Relaxed surfaces of Gd10S19 (P42/n)

Miller indices refer to the conventional cell with roughly a = 8.8 Å, c = 15.9 Å. A slab's termination, or an adsorbate's site, needn't be the most stable one. Unless it was free, the lattice is the bulk crystal's, which may come from another functional.

A (111) slab (40 Gd and 76 S atoms), relaxed in r2SCAN with the first 47 atoms held:
116
Lattice="12.3833 0 0 6.1916 17.0501 0 0 0 28.3102" pbc="T T F"
S 13.022 11.024 11.795
Gd 5.507 1.532 12.131
S 1.858 4.875 12.078
Gd 8.047 5.35 12.181
S 13.549 16.341 12.277
S 11.796 2.443 12.421
S 12.383 7.729 12.504
Gd 10.481 9.873 12.605
S 6.831 13.183 12.636
S 17.41 16.164 12.731
Gd 12.946 13.629 12.813
S 4.35 10.726 13.042
S 5.604 4.275 13.135
Gd 9.287 1.205 13.284
Gd 11.698 5.142 13.538
S 10.993 15.873 13.459
S 3.096 1.94 13.571
S 9.531 7.304 13.59
S 4.123 7.216 13.797
S 10.541 12.559 13.756
Gd 14.286 9.375 13.881
Gd 16.673 13.483 14.012
S 8.034 10.299 14.137
S 14.452 15.641 14.096
S 9.287 3.868 14.322
S 9.043 15.553 14.303
Gd 0.685 0.666 14.355
S 7.582 6.985 14.434
Gd 3.096 4.603 14.609
S 6.779 1.532 14.758
S 14.225 12.132 14.851
Gd 5.629 9.229 15.08
S 13.549 6.694 15.162
S 11.744 9.675 15.257
Gd 8.094 12.985 15.288
S 6.192 15.129 15.389
S 12.971 3.365 15.472
S 5.026 6.517 15.617
Gd 4.336 0.457 15.712
S 10.526 0.933 15.815
Gd 6.877 4.275 15.762
S 5.553 11.834 16.098
Gd 9.287 8.605 16.169
S 10.993 6.238 16.349
Gd 11.821 12.282 16.27
S 15.479 9.341 16.455
S 15.723 14.707 16.475
S 11.296 1.214 7.453
S 9.073 4.273 7.835
S 10.522 9.034 7.842
S 9.477 0.641 8.16
S 14.069 12.39 8.494
Gd 9.178 6.747 8.941
Gd 6.922 2.993 8.972
S 13.126 3.904 9.022
S 7.266 8.878 9.419
Gd 11.747 11.425 9.414
S 5.535 12.161 9.524
S 6.335 0.365 9.566
Gd 10.657 2.836 9.57
Gd 13.979 15.099 9.608
S 11.475 8.634 9.665
S 6.786 5.611 9.821
S 4.395 3.284 10.127
S 5.169 8.572 10.074
S 16.17 16.846 10.078
Gd 13.026 6.354 10.215
Gd 15.603 11.023 10.339
S 11.68 14.001 10.404
S 9.487 16.898 10.362
S 9.326 11.631 10.716
Gd 5.496 14.602 10.665
Gd 1.915 2.348 10.915
S 10.516 5.356 10.896
S 15.135 8.139 10.953
Gd 4.447 5.91 11.166
S 8.305 8.259 11.172
S 8.16 2.705 11.285
S 7.568 16.573 11.269
Gd 6.796 10.72 11.461
S 15.424 13.573 11.478
Gd 9.333 14.329 11.753
S 4.296 3.154 16.639
Gd 7.941 0.013 16.658
S 10.22 14.541 16.746
Gd 10.51 3.399 16.924
S 1.905 0.466 17.019
S 14.436 6.053 17.041
S 9.194 11.288 17.187
S 9.111 5.87 17.346
Gd 12.824 8.334 17.313
S 6.82 8.817 17.549
Gd 15.434 11.845 17.47
S 13.889 14.305 17.51
Gd 18.033 16.556 17.644
S 7.969 2.585 17.807
S 5.604 0.174 18.098
Gd 4.281 7.536 18.204
Gd 1.777 3.1 18.264
S 12.935 10.881 18.45
S 7.108 14.216 18.358
S 11.144 13.837 18.546
S 6.278 5.608 18.687
S 10.557 8.479 18.781
Gd 6.705 11.366 18.76
S 11.712 1.956 18.863
Gd 5.4 2.817 18.999
Gd 9.402 16.07 18.971
Gd 8.149 7.53 19.427
S 4.315 10.38 19.394
Gd 10.341 11.084 19.51
S 3.351 5.2 19.608
S 3.268 1.521 20.053
S 13.733 4.947 20.162
S 7.984 13.637 20.2
S 8.156 9.953 20.642

A (111) slab (60 Gd and 114 S atoms), relaxed in r2SCAN with the first 47 atoms held:
174
Lattice="12.3833 0 0 6.1916 17.0501 0 0 0 34.0792" pbc="T T F"
S 6.779 1.532 14.758
S 14.225 12.132 14.851
Gd 5.629 9.229 15.08
S 13.549 6.694 15.162
S 11.744 9.675 15.257
Gd 8.094 12.985 15.288
S 6.192 15.129 15.389
S 12.971 3.365 15.472
S 5.026 6.517 15.617
Gd 4.336 0.457 15.712
S 10.526 0.933 15.815
Gd 6.877 4.275 15.762
S 5.553 11.834 16.098
Gd 9.287 8.605 16.169
S 10.993 6.238 16.349
Gd 11.821 12.282 16.27
S 15.479 9.341 16.455
S 15.723 14.707 16.475
S 4.334 3.091 16.656
S 10.315 14.631 16.687
Gd 8.047 0.049 16.76
Gd 10.528 3.51 16.902
S 1.858 0.468 17.006
S 14.452 5.978 16.975
S 9.043 5.902 17.187
S 9.287 11.269 17.207
S 13.774 14.371 17.313
Gd 12.946 8.328 17.392
Gd 15.479 12.004 17.493
S 6.831 8.776 17.564
S 8.049 2.627 17.847
Gd 17.89 16.334 17.9
Gd 1.855 3.102 17.95
S 7.357 14.093 18.046
S 5.604 0.195 18.19
S 6.192 5.48 18.273
Gd 4.289 7.624 18.374
S 13.022 10.934 18.405
S 11.218 13.916 18.5
Gd 6.754 11.381 18.582
S 10.541 8.478 18.811
S 11.796 2.027 18.904
Gd 9.287 16.006 19.053
S 17.184 13.625 19.228
Gd 5.507 2.894 19.307
S 15.479 16.741 19.34
S 3.34 5.056 19.359
S 11.503 1.278 7.522
S 9.078 4.315 7.828
S 10.489 9.053 7.885
S 9.641 0.682 8.075
S 14.043 12.377 8.491
Gd 6.931 3.038 8.969
Gd 9.181 6.757 9.002
S 13.157 4.022 9.069
Gd 11.724 11.41 9.42
S 6.344 0.382 9.476
Gd 10.684 2.901 9.546
S 7.262 8.907 9.457
S 5.545 12.191 9.525
Gd 13.936 15.062 9.602
S 11.452 8.64 9.696
S 6.816 5.627 9.892
S 16.149 16.781 9.954
S 4.411 3.322 10.122
S 5.232 8.606 10.073
Gd 15.614 11.032 10.328
S 9.458 16.921 10.305
Gd 13.022 6.406 10.362
S 11.659 13.982 10.423
S 9.315 11.666 10.741
Gd 5.471 14.614 10.658
Gd 1.936 2.397 10.9
S 10.505 5.356 10.946
S 15.082 8.159 10.981
Gd 4.47 5.947 11.217
S 8.309 8.294 11.22
S 7.546 16.595 11.214
S 8.181 2.686 11.266
Gd 6.796 10.773 11.496
S 15.406 13.565 11.475
Gd 9.318 14.368 11.75
S 13.006 10.964 11.791
Gd 5.486 1.493 12.029
S 1.929 4.88 12.196
S 13.586 16.356 12.237
S 11.788 2.4 12.302
Gd 8.074 5.299 12.269
S 12.231 7.673 12.689
Gd 10.437 9.934 12.652
S 6.847 13.278 12.663
Gd 12.91 13.587 12.848
S 17.311 16.136 12.795
S 4.361 10.703 12.99
Gd 9.359 1.154 13.221
S 5.624 4.278 13.19
S 10.961 15.921 13.416
S 3.087 1.896 13.527
Gd 11.696 5.054 13.584
S 9.539 7.326 13.619
Gd 14.288 9.309 13.726
S 4.17 7.248 13.778
S 10.528 12.598 13.823
Gd 16.662 13.553 14.012
S 14.366 15.623 14.091
Gd 0.627 0.616 14.223
S 8.02 10.326 14.158
S 9.011 15.6 14.272
S 9.301 3.834 14.373
S 7.587 7.009 14.454
Gd 3.115 4.568 14.616
S 10.281 4.983 19.524
Gd 8.046 7.157 19.604
S 4.341 10.315 19.555
Gd 10.46 11.28 19.841
S 14.188 8.025 19.894
S 8.228 13.355 19.927
S 3.104 1.623 20.107
S 15.251 13.309 20.108
Gd 13.084 15.496 20.057
S 13.786 4.718 20.239
Gd 9.232 2.371 20.372
S 6.793 16.335 20.491
S 7.995 9.958 20.703
Gd 11.77 7.025 20.789
S 7.346 4.499 20.941
Gd 14.227 10.706 20.948
S 5.504 7.477 21.033
S 12.44 12.889 21.17
S 6.796 1.129 21.272
S 11.239 4.28 21.34
Gd 16.733 15.337 21.398
Gd 0.743 2.012 21.519
S 10.518 15.665 21.542
Gd 3.089 6.306 21.87
S 11.711 9.627 21.983
S 9.191 7.052 22.123
Gd 5.573 10.136 22.116
S 4.785 3.953 22.256
S 10.509 0.962 22.39
Gd 8.003 14.761 22.438
S 16.216 12.304 22.577
Gd 4.329 1.103 22.697
S 9.703 12.397 22.734
S 8.242 3.836 22.798
S 14.332 15.345 22.776
S 15.3 9.025 22.885
Gd 6.579 6.112 23.102
S 2.912 3.564 23.198
S 13.002 6.444 23.237
Gd 9.126 9.527 23.296
S 1.817 0.31 23.543
Gd 11.95 14.287 23.507
S 7.76 12.121 23.572
S 5.659 15.042 23.784
Gd 10.447 5.271 23.908
Gd 7.987 0.933 24.032
S 6.635 8.676 24.23
S 4.745 11.616 24.406
S 12.463 3.338 24.539
S 4.284 6.292 24.526
Gd 12.734 8.847 24.476
S 11.747 16.761 24.627
Gd 11.657 0.635 24.738
Gd 15.722 14.117 24.774
S 10.346 7.889 25.14
Gd 1.933 5.255 25.205
S 13.417 12.645 25.219
Gd 3.948 8.922 25.275
S 9.46 3.042 25.364
S 7.454 2.795 25.887
S 15.726 16.533 25.881
S 13.913 10.75 26.039
S 14.226 7.649 26.439

A (102) slab (40 Gd and 76 S atoms), relaxed in r2SCAN with the first 42 atoms held:
116
Lattice="8.7563 0 0 0 23.6444 0 0 0 27.4396" pbc="T T F"
S 2.189 11.6 11.483
S 2.189 23.422 11.483
Gd 4.858 22.339 11.65
S 8.5 6.744 11.933
S 2.189 18.206 12.249
Gd 5.653 14.662 12.314
S 8.285 13.612 12.381
S 8.333 1.889 12.528
Gd 5.707 3.129 12.455
Gd 1.328 20.928 12.527
S 4.635 6.034 12.577
S 7.429 10.209 12.577
S 7.454 22.184 12.675
Gd 1.275 9.218 12.828
S 5.03 17.322 13.049
S 7.76 5.244 13.281
Gd 2.189 1.698 13.6
S 4.849 12.299 13.573
Gd 2.189 13.52 13.6
S 7.046 16.78 13.553
S 4.802 0.613 13.686
Gd 6.567 7.827 13.84
Gd 6.567 19.649 13.84
S 3.955 20.734 13.754
S 1.71 4.567 13.887
S 3.907 9.048 13.866
S 0.997 16.103 14.158
S 3.727 4.025 14.39
Gd 7.481 12.129 14.611
S 1.302 22.807 14.765
Gd 7.428 0.419 14.913
S 1.327 11.138 14.862
S 4.121 15.313 14.863
S 0.424 19.458 14.912
Gd 3.05 18.218 14.985
Gd 3.103 6.685 15.126
S 0.471 7.735 15.058
S 6.567 3.141 15.191
S 0.257 14.603 15.507
Gd 3.899 22.652 15.79
S 6.567 9.747 15.957
S 6.567 21.57 15.957
S 8.585 20.37 6.758
S 2.013 11.082 7.473
S 4.76 18.532 7.821
S 4.737 6.914 7.886
Gd 2.301 19.714 7.856
S 4.008 10.687 8.038
Gd 2.442 8.436 8.13
Gd 7.388 18.657 8.741
S 0.004 21.133 8.708
S 1.174 5.798 8.823
S 0.644 1.954 8.927
S 1.282 17.547 8.876
S 3.8 21.9 8.963
S 6.876 9.624 9.087
S 0.543 13.999 9.109
Gd 7.246 6.865 9.265
Gd 3.002 12.96 9.325
Gd 3.085 1.123 9.422
S 0.099 9.071 9.78
Gd 3.754 5.734 10.007
S 6.542 16.296 10.04
S 6.476 4.376 10.055
S 5.689 0.924 10.264
Gd 8.229 11.86 10.271
S 5.619 12.735 10.27
Gd 4.103 17.561 10.286
Gd 8.24 0.167 10.448
S 3.112 20.435 10.36
S 2.7 8.331 10.68
Gd 0.36 4.105 10.904
S 6.117 19.787 10.935
S 3.1 3.187 11.137
Gd 0.373 16.027 11.061
S 3.099 15.036 11.238
S 5.495 7.525 11.316
Gd 4.756 10.337 11.421
S 8.104 19.191 11.444
S 0.653 2.156 15.995
Gd 4 11.01 16.019
S 3.261 13.821 16.124
S 5.657 6.311 16.202
S 5.657 18.159 16.303
Gd 8.383 5.32 16.379
S 2.639 1.56 16.504
Gd 8.396 17.243 16.536
S 6.057 13.016 16.76
Gd 0.516 21.18 16.992
S 5.644 0.912 17.08
Gd 4.654 3.786 17.154
S 3.137 8.612 17.169
Gd 0.527 9.486 17.169
S 3.067 20.422 17.176
S 2.214 5.051 17.399
Gd 5.002 15.613 17.432
S 2.28 16.971 17.385
S 8.656 12.276 17.659
Gd 5.671 20.224 18.018
Gd 5.754 8.387 18.115
Gd 1.51 14.481 18.174
S 8.213 7.348 18.33
S 1.88 11.722 18.352
S 8.112 19.393 18.513
S 4.956 23.092 18.477
S 7.474 3.8 18.563
S 7.583 15.549 18.617
S 8.753 0.214 18.73
Gd 1.368 2.691 18.699
Gd 6.314 12.91 19.31
S 4.747 10.66 19.401
Gd 6.456 1.633 19.584
S 3.996 2.815 19.619
S 4.019 14.432 19.553
S 6.741 10.265 19.969
S 0.172 0.976 20.681

A (113) slab (60 Gd and 114 S atoms), relaxed in r2SCAN with the first 64 atoms held:
174
Lattice="12.3833 0 0 6.1916 24.4417 0 0 0 27.3744" pbc="T T F"
S 11.796 2.049 11.607
Gd 5.629 10.203 11.636
S 16.507 18.913 11.579
Gd 12.946 15.153 11.714
S 6.779 23.307 11.743
S 2.068 6.443 11.772
S 9.043 6.276 11.923
S 11.744 10.513 12.002
S 10.541 13.764 12.04
S 7.582 18.388 12.008
Gd 16.72 21.909 12.076
Gd 9.287 9.14 12.301
Gd 5.507 2.623 12.371
S 10.526 22.279 12.391
S 3.096 1.13 12.461
S 13.549 17.797 12.522
S 6.192 5.391 12.681
Gd 4.289 14.458 12.702
S 14.225 12.871 12.804
S 5.026 17.426 12.839
Gd 8.047 21.054 12.808
S 3.096 9.653 12.901
Gd 9.287 1.643 13.061
S 6.779 0.143 13.237
Gd 12.946 8.318 13.248
S 14.241 21.308 13.222
S 10.993 16.826 13.343
S 3.34 4.505 13.438
Gd 11.698 19.841 13.451
S 10.315 4.33 13.579
S 6.831 8.632 13.612
Gd 8.094 13.417 13.592
Gd 4.289 7.234 13.782
S 5.553 12.019 13.763
S 14.452 16.321 13.795
Gd 0.685 0.809 13.923
S 9.043 16.146 13.937
S 1.391 3.824 14.031
Gd 11.821 12.333 14.126
S 5.604 20.507 14.137
S 16.717 23.785 14.152
Gd 15.479 19.008 14.313
S 7.357 3.225 14.535
S 9.287 10.998 14.474
S 10.541 7.78 14.57
Gd 10.528 24.039 14.567
Gd 8.094 6.193 14.672
S 6.192 15.259 14.693
S 11.218 2.854 14.853
S 9.287 19.521 14.913
Gd 6.877 18.027 15.003
S 8.049 22.813 14.983
Gd 3.096 11.511 15.073
S 1.842 6.887 15.334
Gd 14.239 23.184 15.298
S 4.801 2.263 15.367
S 13.022 10.137 15.372
S 15.723 14.374 15.451
S 10.315 14.208 15.603
S 11.796 21.786 15.632
Gd 11.821 5.498 15.66
Gd 6.754 10.447 15.739
S 8.26 1.738 15.796
S 12.971 18.601 15.767
S 6.458 2.523 7.007
S 5.483 14.146 7.407
S 3.003 10.9 7.906
S 8.935 10.884 7.938
S 10.383 1.761 8.031
S 16.689 18.15 8.117
S 13.073 22.845 8.185
Gd 4.28 2.295 8.265
S 9.15 5.635 8.383
S 7.592 22.662 8.375
Gd 15.499 13.482 8.507
S 11.104 22.267 8.573
Gd 7.826 1.094 8.697
Gd 11.267 7.188 8.674
S 12.344 9.71 8.686
S 8.062 17.658 8.725
S 9.27 14.174 8.842
S 12.909 5.006 9.005
Gd 5.737 16.112 9.04
S 1.849 1.51 9.139
S 4.012 9.49 9.126
Gd 10.483 19.32 9.058
S 9.248 9.266 9.197
Gd 7.097 12.778 9.186
S 17.097 21.723 9.187
Gd 3 6.83 9.422
S 11.831 16.9 9.529
Gd 11.787 0.078 9.576
S 13.035 13.225 9.553
Gd 6.114 19.423 9.6
S 8.293 21.149 9.648
Gd 10.479 3.746 9.74
Gd 14.489 18.158 9.824
S 15.252 20.954 9.848
S 4.315 4.356 9.887
S 7.39 8.566 9.896
Gd 10.613 11.99 9.879
S 5.444 0.801 10.136
Gd 7.009 5.701 10.114
S 13.258 8.313 10.183
S 15.542 15.636 10.327
Gd 9.278 23.744 10.322
Gd 14.31 10.909 10.597
S 4.436 12.456 10.563
S 12.512 19.957 10.685
S 8.001 3.028 10.803
Gd 9.311 16.09 10.813
S 5.068 7.586 10.865
S 15.447 24.174 10.887
Gd 13.008 22.684 10.961
Gd 1.791 3.583 11.214
S 6.823 14.8 11.208
S 10.897 7.048 11.336
S 8.087 11.527 11.383
S 9.553 19.072 11.535
S 2.83 1.579 15.839
S 4.296 9.124 15.991
S 13.869 13.603 16.038
S 5.561 5.851 16.167
Gd 10.592 17.068 16.16
Gd 17.951 22.409 16.413
S 7.314 13.065 16.508
S 15.511 20.919 16.488
Gd 3.073 4.561 16.561
S 16.765 17.623 16.571
S 12.255 0.694 16.689
S 7.947 8.195 16.812
Gd 10.456 9.742 16.778
S 9.225 5.015 17.048
Gd 9.297 21.349 17.052
S 11.507 12.339 17.191
S 6.939 19.851 17.239
Gd 5.374 14.95 17.26
Gd 10.278 2.492 17.55
Gd 14.153 8.661 17.495
S 4.992 12.085 17.477
S 8.067 16.296 17.486
S 15.707 24.138 17.526
Gd 14.288 16.906 17.636
S 10.281 23.944 17.724
Gd 6.269 1.227 17.774
S 12.936 3.751 17.845
S 11.732 7.426 17.822
Gd 12.979 20.573 17.799
Gd 9.382 13.822 17.952
Gd 5.287 7.873 18.188
S 8.37 11.162 18.247
S 3.135 11.385 18.178
S 10.534 19.141 18.236
S 13.862 23.37 18.188
Gd 1.901 1.331 18.316
Gd 6.646 4.539 18.335
S 11.858 15.646 18.369
S 3.113 6.477 18.532
S 4.321 2.993 18.65
S 12.421 10.941 18.688
Gd 13.499 13.463 18.7
Gd 16.941 19.558 18.678
S 7.472 22.826 18.801
Gd 9.267 7.169 18.867
S 15.616 15.016 18.992
S 10.983 22.434 18.999
Gd 8.103 18.356 19.109
S 17.885 22.249 19.189
S 8.078 2.5 19.257
S 14.384 18.892 19.345
S 3.448 9.767 19.436
S 9.379 9.752 19.468
S 6.9 6.505 19.968
S 5.925 18.128 20.367
